Relaxed structures from a DFT study of the etch step *RuF3 + *F → RuF4(g) (the Ru is an adatom, and takes F from the terrace) on Ru(0001) with 8.9 F per nm² on its terrace

They can include metastable forms and reference structures, such as a clean host or a free molecule. Learned potentials proposed many of the starting structures, and made any amorphous part.

A slab (F12Ru65), relaxed in r2SCAN+rVV10 with the first 32 atoms held:
77
Lattice="10.788 0 0 -5.394 9.3427 0 0 0 22.5" pbc="T T F"
Ru 0 1.557 6
Ru 2.697 1.557 6
Ru 5.394 1.557 6
Ru 8.091 1.557 6
Ru -1.348 3.893 6
Ru 1.349 3.893 6
Ru 4.046 3.893 6
Ru 6.743 3.893 6
Ru -2.697 6.229 6
Ru 0 6.229 6
Ru 2.697 6.229 6
Ru 5.394 6.229 6
Ru -4.045 8.564 6
Ru -1.348 8.564 6
Ru 1.349 8.564 6
Ru 4.046 8.564 6
Ru 1.349 0.779 8.126
Ru 4.045 0.779 8.126
Ru 6.743 0.779 8.126
Ru 9.44 0.779 8.126
Ru 0 3.114 8.126
Ru 2.697 3.114 8.126
Ru 5.394 3.114 8.126
Ru 8.091 3.114 8.126
Ru -1.348 5.45 8.126
Ru 1.349 5.45 8.126
Ru 4.046 5.45 8.126
Ru 6.743 5.45 8.126
Ru -2.697 7.786 8.126
Ru 0 7.786 8.126
Ru 2.697 7.786 8.126
Ru 5.394 7.786 8.126
Ru -0.003 1.547 10.223
Ru 5.384 1.559 10.232
Ru -1.363 3.892 10.23
Ru -0.007 6.229 10.243
Ru 8.096 1.546 10.281
Ru 2.689 1.559 10.303
Ru 1.343 3.899 10.286
Ru 4.022 3.888 10.264
Ru 6.741 3.889 10.251
Ru -2.711 6.235 10.25
Ru 2.699 6.226 10.252
Ru 5.412 6.209 10.253
Ru -4.033 8.562 10.267
Ru -1.375 8.584 10.288
Ru 1.336 8.575 10.25
Ru 4.038 8.576 10.263
Ru 1.252 0.759 12.33
Ru 6.645 0.795 12.341
Ru -0.076 3.08 12.303
Ru 8.111 3.106 12.304
Ru 5.362 3.163 12.262
Ru -1.324 5.422 12.282
Ru 4.049 5.472 12.274
Ru 1.349 5.587 12.341
Ru -2.741 7.679 12.344
Ru 0 7.744 12.267
Ru 5.348 7.738 12.267
Ru 2.661 7.775 12.262
Ru 4.166 0.849 12.36
Ru 9.564 0.803 12.386
Ru 2.717 3.114 12.367
Ru 6.767 5.458 12.398
F 2.739 0.074 13.742
F 8.103 0.176 13.773
F 5.642 4.397 13.914
F 4.225 6.94 13.909
F 1.131 7.038 13.946
F 0.03 0.656 14.046
F 5.406 0.883 14.033
F -3.453 6.666 14.021
F 8.051 3.026 14.194
Ru 0.914 3.971 14.185
F -0.797 5.126 14.249
F 2.59 2.904 14.408
F 0.659 3.909 16.003

A slab (F12Ru65), relaxed in r2SCAN+rVV10 with the first 32 atoms held:
77
Lattice="10.788 0 0 -5.394 9.3427 0 0 0 22.5" pbc="T T F"
Ru 0 1.557 6
Ru 2.697 1.557 6
Ru 5.394 1.557 6
Ru 8.091 1.557 6
Ru -1.348 3.893 6
Ru 1.349 3.893 6
Ru 4.046 3.893 6
Ru 6.743 3.893 6
Ru -2.697 6.229 6
Ru 0 6.229 6
Ru 2.697 6.229 6
Ru 5.394 6.229 6
Ru -4.045 8.564 6
Ru -1.348 8.564 6
Ru 1.349 8.564 6
Ru 4.046 8.564 6
Ru 1.349 0.779 8.126
Ru 4.045 0.779 8.126
Ru 6.743 0.779 8.126
Ru 9.44 0.779 8.126
Ru 0 3.114 8.126
Ru 2.697 3.114 8.126
Ru 5.394 3.114 8.126
Ru 8.091 3.114 8.126
Ru -1.348 5.45 8.126
Ru 1.349 5.45 8.126
Ru 4.046 5.45 8.126
Ru 6.743 5.45 8.126
Ru -2.697 7.786 8.126
Ru 0 7.786 8.126
Ru 2.697 7.786 8.126
Ru 5.394 7.786 8.126
Ru 2.687 1.551 10.232
Ru 5.389 1.556 10.245
Ru 1.337 3.898 10.223
Ru 4.04 8.56 10.231
Ru 8.094 1.549 10.252
Ru -0.008 1.569 10.284
Ru -1.345 3.885 10.265
Ru 4.046 3.89 10.287
Ru 6.742 3.902 10.259
Ru 0.005 6.247 10.267
Ru 2.692 6.225 10.303
Ru 5.376 6.212 10.266
Ru -2.709 6.251 10.252
Ru 1.352 8.539 10.281
Ru -4.054 8.57 10.251
Ru -1.35 8.557 10.258
Ru 9.404 0.689 12.341
Ru 1.353 0.786 12.309
Ru 4.033 0.817 12.286
Ru 6.705 0.808 12.268
Ru 2.624 3.065 12.307
Ru 5.51 3.054 12.345
Ru 8.066 3.103 12.27
Ru -1.402 5.447 12.265
Ru 1.281 5.38 12.333
Ru 6.748 5.472 12.296
Ru 5.412 7.736 12.26
Ru -2.672 7.809 12.338
Ru -0.092 7.81 12.34
Ru 0.083 3.208 12.388
Ru 4.047 5.467 12.366
Ru 2.798 7.86 12.355
F -1.173 2.247 13.779
F 1.445 6.993 13.759
F 6.65 2.129 13.95
F -2.634 4.772 13.893
F 6.574 7.141 13.901
F 0.579 4.375 14.045
F -1.361 7.61 13.997
F 3.473 8.906 14.029
F 1.253 0.71 14.198
Ru 3.89 3.473 14.188
F 4.034 1.413 14.254
F 3.809 5.458 14.407
F 3.702 3.285 16.006

A slab (F12Ru65), relaxed in r2SCAN+rVV10 with the first 32 atoms held:
77
Lattice="10.788 0 0 -5.394 9.3427 0 0 0 22.5" pbc="T T F"
Ru 0 1.557 6
Ru 2.697 1.557 6
Ru 5.394 1.557 6
Ru 8.091 1.557 6
Ru -1.348 3.893 6
Ru 1.349 3.893 6
Ru 4.046 3.893 6
Ru 6.743 3.893 6
Ru -2.697 6.229 6
Ru 0 6.229 6
Ru 2.697 6.229 6
Ru 5.394 6.229 6
Ru -4.045 8.564 6
Ru -1.348 8.564 6
Ru 1.349 8.564 6
Ru 4.046 8.564 6
Ru 1.349 0.779 8.126
Ru 4.045 0.779 8.126
Ru 6.743 0.779 8.126
Ru 9.44 0.779 8.126
Ru 0 3.114 8.126
Ru 2.697 3.114 8.126
Ru 5.394 3.114 8.126
Ru 8.091 3.114 8.126
Ru -1.348 5.45 8.126
Ru 1.349 5.45 8.126
Ru 4.046 5.45 8.126
Ru 6.743 5.45 8.126
Ru -2.697 7.786 8.126
Ru 0 7.786 8.126
Ru 2.697 7.786 8.126
Ru 5.394 7.786 8.126
Ru 2.692 1.553 10.25
Ru 8.092 1.562 10.231
Ru 4.048 3.894 10.239
Ru -0.013 6.235 10.241
Ru 2.696 6.244 10.237
Ru 0.003 1.571 10.28
Ru 5.388 1.564 10.27
Ru -1.352 3.903 10.286
Ru 1.349 3.9 10.266
Ru 6.75 3.897 10.274
Ru -2.707 6.212 10.272
Ru 5.4 6.237 10.262
Ru -4.068 8.562 10.256
Ru -1.335 8.569 10.255
Ru 1.338 8.57 10.273
Ru 4.048 8.574 10.271
Ru 1.349 0.772 12.29
Ru 4.023 0.818 12.304
Ru 6.759 0.809 12.308
Ru 9.443 0.81 12.305
Ru 2.776 3.062 12.318
Ru 5.367 3.128 12.316
Ru 8.104 3.072 12.312
Ru 4.005 5.435 12.285
Ru -1.341 5.513 12.344
Ru 1.358 5.533 12.3
Ru 6.703 5.505 12.337
Ru -2.7 7.838 12.269
Ru 2.688 7.77 12.311
Ru -0.005 3.119 12.352
Ru -0.011 7.714 12.365
Ru 5.405 7.747 12.353
F 8.113 4.587 13.828
F 0.089 9.324 13.828
F 10.677 0.024 13.865
F 8.094 1.573 13.888
F -2.696 9.25 13.9
F -0.758 6.639 14.022
F 6.21 6.702 13.993
F 5.494 3.087 14.207
Ru 1.732 4.106 14.192
F 2.695 7.881 14.2
F 3.512 5.143 14.252
F 0.002 3.129 14.405
F 1.902 4.194 16.016

A slab (F12Ru65, net moment 2.8 μB), relaxed in r2SCAN+rVV10 with the first 32 atoms held:
77
Lattice="10.788 0 0 -5.394 9.3427 0 0 0 22.5" pbc="T T F"
Ru 0 1.557 6
Ru 2.697 1.557 6
Ru 5.394 1.557 6
Ru 8.091 1.557 6
Ru -1.348 3.893 6
Ru 1.349 3.893 6
Ru 4.046 3.893 6
Ru 6.743 3.893 6
Ru -2.697 6.229 6
Ru 0 6.229 6
Ru 2.697 6.229 6
Ru 5.394 6.229 6
Ru -4.045 8.564 6
Ru -1.348 8.564 6
Ru 1.349 8.564 6
Ru 4.046 8.564 6
Ru 1.349 0.779 8.126
Ru 4.045 0.779 8.126
Ru 6.743 0.779 8.126
Ru 9.44 0.779 8.126
Ru 0 3.114 8.126
Ru 2.697 3.114 8.126
Ru 5.394 3.114 8.126
Ru 8.091 3.114 8.126
Ru -1.348 5.45 8.126
Ru 1.349 5.45 8.126
Ru 4.046 5.45 8.126
Ru 6.743 5.45 8.126
Ru -2.697 7.786 8.126
Ru 0 7.786 8.126
Ru 2.697 7.786 8.126
Ru 5.394 7.786 8.126
Ru 1.341 3.898 10.239
Ru 4.048 3.898 10.245
Ru -2.697 6.238 10.248
Ru -0.013 1.56 10.27
Ru 2.691 1.562 10.251
Ru 5.392 1.565 10.272
Ru 8.078 1.57 10.296
Ru -1.354 3.893 10.259
Ru 6.74 3.888 10.271
Ru -0.025 6.245 10.256
Ru 2.696 6.231 10.252
Ru 5.381 6.23 10.267
Ru -4.038 8.556 10.252
Ru -1.362 8.564 10.252
Ru 1.346 8.565 10.251
Ru 4.036 8.573 10.26
Ru 6.663 0.717 12.336
Ru 1.334 0.775 12.277
Ru 4.01 0.793 12.271
Ru 9.487 0.753 12.317
Ru 0.04 3.115 12.307
Ru 2.688 3.148 12.276
Ru 5.389 3.123 12.307
Ru -1.378 5.421 12.28
Ru 4.03 5.436 12.318
Ru 1.304 5.493 12.267
Ru 6.732 5.501 12.264
Ru -0.002 7.832 12.28
Ru 2.698 7.77 12.294
Ru 5.365 7.819 12.274
Ru 8.124 3.223 12.363
Ru -2.719 7.772 12.377
F 8.068 1.565 13.769
F -3.747 6.746 13.949
F 0.218 9.083 13.947
F -2.607 9.305 13.889
F 5.306 9.299 13.915
F -2.088 4.475 13.994
F 5.588 3.022 14.193
F 2.768 7.844 14.183
F 1.204 5.523 14.331
F 0.459 2.992 14.403
F 3.818 5.089 14.409
Ru 2.253 3.867 14.591
F 3.084 2.428 15.346

A slab (F8Ru64), relaxed in r2SCAN+rVV10 with the first 32 atoms held:
72
Lattice="10.788 0 0 -5.394 9.3427 0 0 0 22.5" pbc="T T F"
Ru 0 1.557 6
Ru 2.697 1.557 6
Ru 5.394 1.557 6
Ru 8.091 1.557 6
Ru -1.348 3.893 6
Ru 1.349 3.893 6
Ru 4.046 3.893 6
Ru 6.743 3.893 6
Ru -2.697 6.229 6
Ru 0 6.229 6
Ru 2.697 6.229 6
Ru 5.394 6.229 6
Ru -4.045 8.564 6
Ru -1.348 8.564 6
Ru 1.349 8.564 6
Ru 4.046 8.564 6
Ru 1.349 0.779 8.126
Ru 4.045 0.779 8.126
Ru 6.743 0.779 8.126
Ru 9.44 0.779 8.126
Ru 0 3.114 8.126
Ru 2.697 3.114 8.126
Ru 5.394 3.114 8.126
Ru 8.091 3.114 8.126
Ru -1.348 5.45 8.126
Ru 1.349 5.45 8.126
Ru 4.046 5.45 8.126
Ru 6.743 5.45 8.126
Ru -2.697 7.786 8.126
Ru 0 7.786 8.126
Ru 2.697 7.786 8.126
Ru 5.394 7.786 8.126
Ru -1.363 3.897 10.248
Ru -2.697 6.241 10.249
Ru 2.688 6.232 10.246
Ru -4.032 8.562 10.245
Ru -0.012 1.558 10.273
Ru 2.69 1.568 10.267
Ru 5.394 1.564 10.275
Ru 8.075 1.571 10.3
Ru 1.348 3.895 10.259
Ru 4.041 3.897 10.259
Ru 6.738 3.888 10.278
Ru -0.016 6.24 10.259
Ru 5.386 6.226 10.251
Ru -1.364 8.56 10.25
Ru 1.341 8.568 10.251
Ru 4.035 8.574 10.254
Ru 6.661 0.711 12.347
Ru 1.336 0.801 12.297
Ru 4.008 0.78 12.269
Ru 9.479 0.754 12.321
Ru 0.036 3.146 12.282
Ru 5.355 3.139 12.309
Ru 2.669 3.159 12.287
Ru -1.349 5.407 12.285
Ru 1.345 5.435 12.273
Ru 4.003 5.443 12.283
Ru 6.733 5.511 12.272
Ru 2.693 7.736 12.285
Ru 0.011 7.816 12.288
Ru 5.365 7.824 12.262
Ru 8.119 3.207 12.366
Ru -2.717 7.77 12.391
F 8.037 1.555 13.792
F 5.29 9.241 13.923
F -2.591 9.321 13.909
F -1.898 4.327 14.005
F -3.599 6.648 13.977
F 0.288 9.044 13.967
F 5.241 3.15 14.22
F 2.816 7.508 14.183

A slab (F8Ru64), relaxed in r2SCAN+rVV10 with the first 32 atoms held:
72
Lattice="10.788 0 0 -5.394 9.3427 0 0 0 22.5" pbc="T T F"
Ru 0 1.557 6
Ru 2.697 1.557 6
Ru 5.394 1.557 6
Ru 8.091 1.557 6
Ru -1.348 3.893 6
Ru 1.349 3.893 6
Ru 4.046 3.893 6
Ru 6.743 3.893 6
Ru -2.697 6.229 6
Ru 0 6.229 6
Ru 2.697 6.229 6
Ru 5.394 6.229 6
Ru -4.045 8.564 6
Ru -1.348 8.564 6
Ru 1.349 8.564 6
Ru 4.046 8.564 6
Ru 1.349 0.779 8.126
Ru 4.045 0.779 8.126
Ru 6.743 0.779 8.126
Ru 9.44 0.779 8.126
Ru 0 3.114 8.126
Ru 2.697 3.114 8.126
Ru 5.394 3.114 8.126
Ru 8.091 3.114 8.126
Ru -1.348 5.45 8.126
Ru 1.349 5.45 8.126
Ru 4.046 5.45 8.126
Ru 6.743 5.45 8.126
Ru -2.697 7.786 8.126
Ru 0 7.786 8.126
Ru 2.697 7.786 8.126
Ru 5.394 7.786 8.126
Ru 5.401 1.565 10.243
Ru -1.366 3.899 10.247
Ru 4.043 3.906 10.244
Ru 5.387 6.224 10.244
Ru 1.357 8.569 10.244
Ru 0.003 1.548 10.268
Ru 2.682 1.556 10.264
Ru 8.093 1.557 10.25
Ru 1.344 3.891 10.273
Ru 6.746 3.898 10.288
Ru -2.691 6.23 10.259
Ru -0.014 6.228 10.262
Ru 2.702 6.229 10.255
Ru -4.044 8.58 10.251
Ru -1.351 8.563 10.292
Ru 4.048 8.571 10.287
Ru 1.343 0.782 12.32
Ru 4.053 0.798 12.278
Ru 6.701 0.757 12.287
Ru 9.394 0.825 12.312
Ru -0.019 3.144 12.279
Ru 2.751 3.108 12.289
Ru 5.348 3.109 12.285
Ru 8.099 3.06 12.304
Ru -1.326 5.402 12.31
Ru 1.362 5.488 12.285
Ru 4.062 5.459 12.298
Ru 6.758 5.485 12.289
Ru -2.737 7.748 12.295
Ru 0.019 7.785 12.288
Ru 2.666 7.767 12.291
Ru 5.431 7.77 12.278
F 5.557 0.128 13.926
F 4.037 2.594 13.928
F -4.012 7.011 13.915
F 1.543 6.963 13.926
F 8.881 2.026 13.993
F -0.359 4.549 13.958
F 1.368 0.753 14.222
F 4.125 5.499 14.197

A slab (F8Ru64), relaxed in r2SCAN+rVV10 with the first 32 atoms held:
72
Lattice="10.788 0 0 -5.394 9.3427 0 0 0 22.5" pbc="T T F"
Ru 0 1.557 6
Ru 2.697 1.557 6
Ru 5.394 1.557 6
Ru 8.091 1.557 6
Ru -1.348 3.893 6
Ru 1.349 3.893 6
Ru 4.046 3.893 6
Ru 6.743 3.893 6
Ru -2.697 6.229 6
Ru 0 6.229 6
Ru 2.697 6.229 6
Ru 5.394 6.229 6
Ru -4.045 8.564 6
Ru -1.348 8.564 6
Ru 1.349 8.564 6
Ru 4.046 8.564 6
Ru 1.349 0.779 8.126
Ru 4.045 0.779 8.126
Ru 6.743 0.779 8.126
Ru 9.44 0.779 8.126
Ru 0 3.114 8.126
Ru 2.697 3.114 8.126
Ru 5.394 3.114 8.126
Ru 8.091 3.114 8.126
Ru -1.348 5.45 8.126
Ru 1.349 5.45 8.126
Ru 4.046 5.45 8.126
Ru 6.743 5.45 8.126
Ru -2.697 7.786 8.126
Ru 0 7.786 8.126
Ru 2.697 7.786 8.126
Ru 5.394 7.786 8.126
Ru -0.001 1.563 10.248
Ru 4.029 3.893 10.238
Ru 2.685 6.227 10.243
Ru 5.404 6.246 10.243
Ru 2.681 1.572 10.254
Ru 5.407 1.561 10.267
Ru 8.085 1.563 10.252
Ru -1.346 3.898 10.25
Ru 1.338 3.897 10.29
Ru 6.751 3.896 10.278
Ru -2.692 6.226 10.264
Ru -0.004 6.212 10.265
Ru -4.049 8.564 10.257
Ru -1.364 8.558 10.276
Ru 1.361 8.577 10.251
Ru 4.044 8.57 10.275
Ru 6.729 0.748 12.305
Ru 1.369 0.764 12.285
Ru 4.033 0.811 12.267
Ru 9.432 0.82 12.288
Ru -0.028 3.104 12.297
Ru 2.728 3.11 12.302
Ru 5.372 3.119 12.279
Ru 8.131 3.095 12.299
Ru 4.086 5.443 12.266
Ru 6.7 5.436 12.298
Ru -1.369 5.486 12.304
Ru 1.386 5.492 12.317
Ru 2.68 7.73 12.294
Ru 0.036 7.813 12.272
Ru 5.378 7.797 12.304
Ru -2.707 7.773 12.376
F 9.43 2.349 13.931
F 3.927 2.493 13.932
F 5.381 4.969 13.926
F -2.995 9.314 13.927
F -1.75 6.626 13.989
F 1.928 6.67 13.995
F 0.388 9.239 13.954
F 5.351 7.814 14.206

A slab (F12Ru65), relaxed in r2SCAN+rVV10 with the first 32 atoms held:
77
Lattice="10.788 0 0 -5.394 9.3427 0 0 0 22.5" pbc="T T F"
Ru 0 1.557 6
Ru 2.697 1.557 6
Ru 5.394 1.557 6
Ru 8.091 1.557 6
Ru -1.348 3.893 6
Ru 1.349 3.893 6
Ru 4.046 3.893 6
Ru 6.743 3.893 6
Ru -2.697 6.229 6
Ru 0 6.229 6
Ru 2.697 6.229 6
Ru 5.394 6.229 6
Ru -4.045 8.564 6
Ru -1.348 8.564 6
Ru 1.349 8.564 6
Ru 4.046 8.564 6
Ru 1.349 0.779 8.126
Ru 4.045 0.779 8.126
Ru 6.743 0.779 8.126
Ru 9.44 0.779 8.126
Ru 0 3.114 8.126
Ru 2.697 3.114 8.126
Ru 5.394 3.114 8.126
Ru 8.091 3.114 8.126
Ru -1.348 5.45 8.126
Ru 1.349 5.45 8.126
Ru 4.046 5.45 8.126
Ru 6.743 5.45 8.126
Ru -2.697 7.786 8.126
Ru 0 7.786 8.126
Ru 2.697 7.786 8.126
Ru 5.394 7.786 8.126
Ru -0.008 1.56 10.247
Ru 8.084 1.568 10.24
Ru 2.691 6.233 10.247
Ru 5.4 6.233 10.244
Ru -4.047 8.557 10.244
Ru 1.335 8.565 10.24
Ru 4.042 8.566 10.231
Ru 2.688 1.576 10.265
Ru 5.38 1.565 10.288
Ru -1.349 3.896 10.272
Ru 1.326 3.906 10.275
Ru 4.025 3.892 10.265
Ru 6.722 3.899 10.269
Ru -2.692 6.226 10.286
Ru -0.003 6.227 10.272
Ru -1.364 8.579 10.269
Ru 1.363 0.743 12.262
Ru 3.967 0.778 12.324
Ru 6.784 0.754 12.294
Ru 9.406 0.774 12.253
Ru -0.095 3.009 12.344
Ru 8.082 3.115 12.302
Ru 5.355 3.183 12.323
Ru -1.305 5.424 12.327
Ru 4.085 5.455 12.261
Ru 6.733 5.473 12.322
Ru 1.392 5.585 12.344
Ru -2.721 7.783 12.323
Ru -0.005 7.793 12.302
Ru 2.685 7.817 12.253
Ru 5.363 7.804 12.276
Ru 2.68 3.125 12.36
F 5.355 1.577 13.795
F 2.592 0.138 13.914
F 5.209 4.691 13.916
F -3.146 6.486 13.934
F 2.747 9.31 13.877
F 7.949 3.071 14.193
F -0.035 7.93 14.193
F 5.237 7.885 14.168
Ru 0.976 4.106 14.316
F -0.764 5.112 14.349
F -0.064 2.419 14.358
F 2.719 3.1 14.427
F 1.912 5.854 14.359

A slab (F12Ru65), relaxed in r2SCAN+rVV10 with the first 32 atoms held:
77
Lattice="10.788 0 0 -5.394 9.3427 0 0 0 22.5" pbc="T T F"
Ru 0 1.557 6
Ru 2.697 1.557 6
Ru 5.394 1.557 6
Ru 8.091 1.557 6
Ru -1.348 3.893 6
Ru 1.349 3.893 6
Ru 4.046 3.893 6
Ru 6.743 3.893 6
Ru -2.697 6.229 6
Ru 0 6.229 6
Ru 2.697 6.229 6
Ru 5.394 6.229 6
Ru -4.045 8.564 6
Ru -1.348 8.564 6
Ru 1.349 8.564 6
Ru 4.046 8.564 6
Ru 1.349 0.779 8.126
Ru 4.045 0.779 8.126
Ru 6.743 0.779 8.126
Ru 9.44 0.779 8.126
Ru 0 3.114 8.126
Ru 2.697 3.114 8.126
Ru 5.394 3.114 8.126
Ru 8.091 3.114 8.126
Ru -1.348 5.45 8.126
Ru 1.349 5.45 8.126
Ru 4.046 5.45 8.126
Ru 6.743 5.45 8.126
Ru -2.697 7.786 8.126
Ru 0 7.786 8.126
Ru 2.697 7.786 8.126
Ru 5.394 7.786 8.126
Ru -0.005 1.56 10.25
Ru 2.694 6.235 10.247
Ru 5.392 6.229 10.24
Ru -4.039 8.556 10.242
Ru 1.336 8.569 10.238
Ru 4.035 8.561 10.237
Ru 2.692 1.571 10.279
Ru 5.388 1.573 10.282
Ru 8.081 1.569 10.261
Ru -1.347 3.896 10.273
Ru 1.328 3.908 10.275
Ru 4.03 3.901 10.261
Ru 6.726 3.894 10.265
Ru -2.692 6.232 10.27
Ru 0 6.228 10.272
Ru -1.363 8.582 10.266
Ru 1.349 0.743 12.271
Ru 6.789 0.738 12.318
Ru 3.987 0.78 12.315
Ru 9.444 0.775 12.251
Ru 2.676 3.135 12.329
Ru 8.073 3.129 12.306
Ru 5.35 3.216 12.34
Ru -1.323 5.442 12.319
Ru 4.089 5.458 12.275
Ru 6.753 5.505 12.276
Ru -2.721 7.776 12.337
Ru -0.018 7.795 12.295
Ru 2.665 7.825 12.259
Ru 5.364 7.826 12.268
Ru -0.087 3.053 12.358
Ru 1.39 5.578 12.37
F 5.393 1.591 13.783
F 2.743 0.067 13.904
F 2.504 9.137 13.92
F 5.325 9.132 13.902
F 4.977 4.607 13.965
F -3.558 6.663 13.968
F 7.909 3.107 14.195
F -0.1 7.935 14.181
F -0.912 5.215 14.346
F -0.176 2.501 14.37
F 2.567 3.147 14.398
Ru 0.837 4.193 14.357
F 1.813 5.912 14.39

A slab (F12Ru65), relaxed in r2SCAN+rVV10 with the first 32 atoms held:
77
Lattice="10.788 0 0 -5.394 9.3427 0 0 0 22.5" pbc="T T F"
Ru 0 1.557 6
Ru 2.697 1.557 6
Ru 5.394 1.557 6
Ru 8.091 1.557 6
Ru -1.348 3.893 6
Ru 1.349 3.893 6
Ru 4.046 3.893 6
Ru 6.743 3.893 6
Ru -2.697 6.229 6
Ru 0 6.229 6
Ru 2.697 6.229 6
Ru 5.394 6.229 6
Ru -4.045 8.564 6
Ru -1.348 8.564 6
Ru 1.349 8.564 6
Ru 4.046 8.564 6
Ru 1.349 0.779 8.126
Ru 4.045 0.779 8.126
Ru 6.743 0.779 8.126
Ru 9.44 0.779 8.126
Ru 0 3.114 8.126
Ru 2.697 3.114 8.126
Ru 5.394 3.114 8.126
Ru 8.091 3.114 8.126
Ru -1.348 5.45 8.126
Ru 1.349 5.45 8.126
Ru 4.046 5.45 8.126
Ru 6.743 5.45 8.126
Ru -2.697 7.786 8.126
Ru 0 7.786 8.126
Ru 2.697 7.786 8.126
Ru 5.394 7.786 8.126
Ru 0.005 1.565 10.235
Ru 5.375 1.562 10.234
Ru 8.078 1.583 10.245
Ru -4.048 8.57 10.242
Ru 1.329 8.561 10.25
Ru 2.682 1.57 10.258
Ru -1.356 3.893 10.277
Ru 1.328 3.907 10.277
Ru 4.036 3.9 10.281
Ru 6.719 3.906 10.286
Ru -2.71 6.229 10.253
Ru 0.001 6.231 10.273
Ru 2.695 6.231 10.256
Ru 5.386 6.232 10.273
Ru -1.364 8.57 10.259
Ru 4.04 8.567 10.252
Ru 9.402 0.811 12.249
Ru 1.319 0.738 12.27
Ru 4.037 0.817 12.274
Ru 6.745 0.781 12.258
Ru 5.345 3.047 12.341
Ru 2.663 3.108 12.312
Ru 8.054 3.124 12.308
Ru -1.346 5.45 12.308
Ru 4.047 5.466 12.303
Ru -2.734 7.745 12.276
Ru -0.033 7.817 12.305
Ru 2.674 7.801 12.266
Ru -0.084 3.054 12.374
Ru 1.345 5.541 12.376
Ru 6.773 5.519 12.358
Ru 5.383 7.854 12.351
F 5.42 4.601 13.84
F 8.063 0.141 13.869
F 4.116 7.017 13.869
F 4.858 1.711 13.968
F -3.393 6.773 13.994
F -4.879 9.215 13.963
F 7.872 3.091 14.193
F -0.045 7.982 14.196
F -1.015 5.25 14.349
F -0.257 2.528 14.384
F 2.481 3.231 14.385
Ru 0.731 4.236 14.389
F 1.726 5.931 14.395

A slab (F12Ru65, net moment 2.2 μB), relaxed in r2SCAN+rVV10 with the first 32 atoms held:
77
Lattice="10.788 0 0 -5.394 9.3427 0 0 0 22.5" pbc="T T F"
Ru 0 1.557 6
Ru 2.697 1.557 6
Ru 5.394 1.557 6
Ru 8.091 1.557 6
Ru -1.348 3.893 6
Ru 1.349 3.893 6
Ru 4.046 3.893 6
Ru 6.743 3.893 6
Ru -2.697 6.229 6
Ru 0 6.229 6
Ru 2.697 6.229 6
Ru 5.394 6.229 6
Ru -4.045 8.564 6
Ru -1.348 8.564 6
Ru 1.349 8.564 6
Ru 4.046 8.564 6
Ru 1.349 0.779 8.126
Ru 4.045 0.779 8.126
Ru 6.743 0.779 8.126
Ru 9.44 0.779 8.126
Ru 0 3.114 8.126
Ru 2.697 3.114 8.126
Ru 5.394 3.114 8.126
Ru 8.091 3.114 8.126
Ru -1.348 5.45 8.126
Ru 1.349 5.45 8.126
Ru 4.046 5.45 8.126
Ru 6.743 5.45 8.126
Ru -2.697 7.786 8.126
Ru 0 7.786 8.126
Ru 2.697 7.786 8.126
Ru 5.394 7.786 8.126
Ru 0.004 1.56 10.234
Ru 5.376 1.562 10.237
Ru 8.077 1.583 10.246
Ru -4.047 8.57 10.244
Ru 1.329 8.562 10.249
Ru 2.684 1.569 10.258
Ru -1.36 3.893 10.269
Ru 1.33 3.905 10.276
Ru 4.038 3.897 10.28
Ru 6.719 3.906 10.287
Ru -2.707 6.228 10.256
Ru 0 6.235 10.266
Ru 2.698 6.234 10.257
Ru 5.387 6.231 10.274
Ru -1.364 8.57 10.259
Ru 4.041 8.566 10.251
Ru 1.318 0.74 12.27
Ru 4.038 0.816 12.277
Ru 6.749 0.779 12.258
Ru 9.401 0.811 12.251
Ru 5.343 3.045 12.346
Ru -0.066 3.063 12.336
Ru 2.65 3.116 12.311
Ru 8.058 3.126 12.307
Ru -1.338 5.446 12.305
Ru 1.349 5.52 12.339
Ru 4.043 5.459 12.303
Ru -2.732 7.747 12.278
Ru -0.032 7.815 12.304
Ru 2.675 7.804 12.268
Ru 5.385 7.853 12.35
Ru 6.776 5.519 12.36
F 5.422 4.606 13.842
F 8.06 0.147 13.874
F 4.097 7.015 13.867
F 4.795 1.74 13.979
F -3.377 6.767 13.996
F -4.884 9.226 13.965
F 7.89 3.096 14.194
F -0.04 7.972 14.197
F -0.244 2.563 14.425
F 2.418 3.264 14.422
F -1.004 5.244 14.404
F 1.695 5.91 14.438
Ru 0.701 4.253 14.476
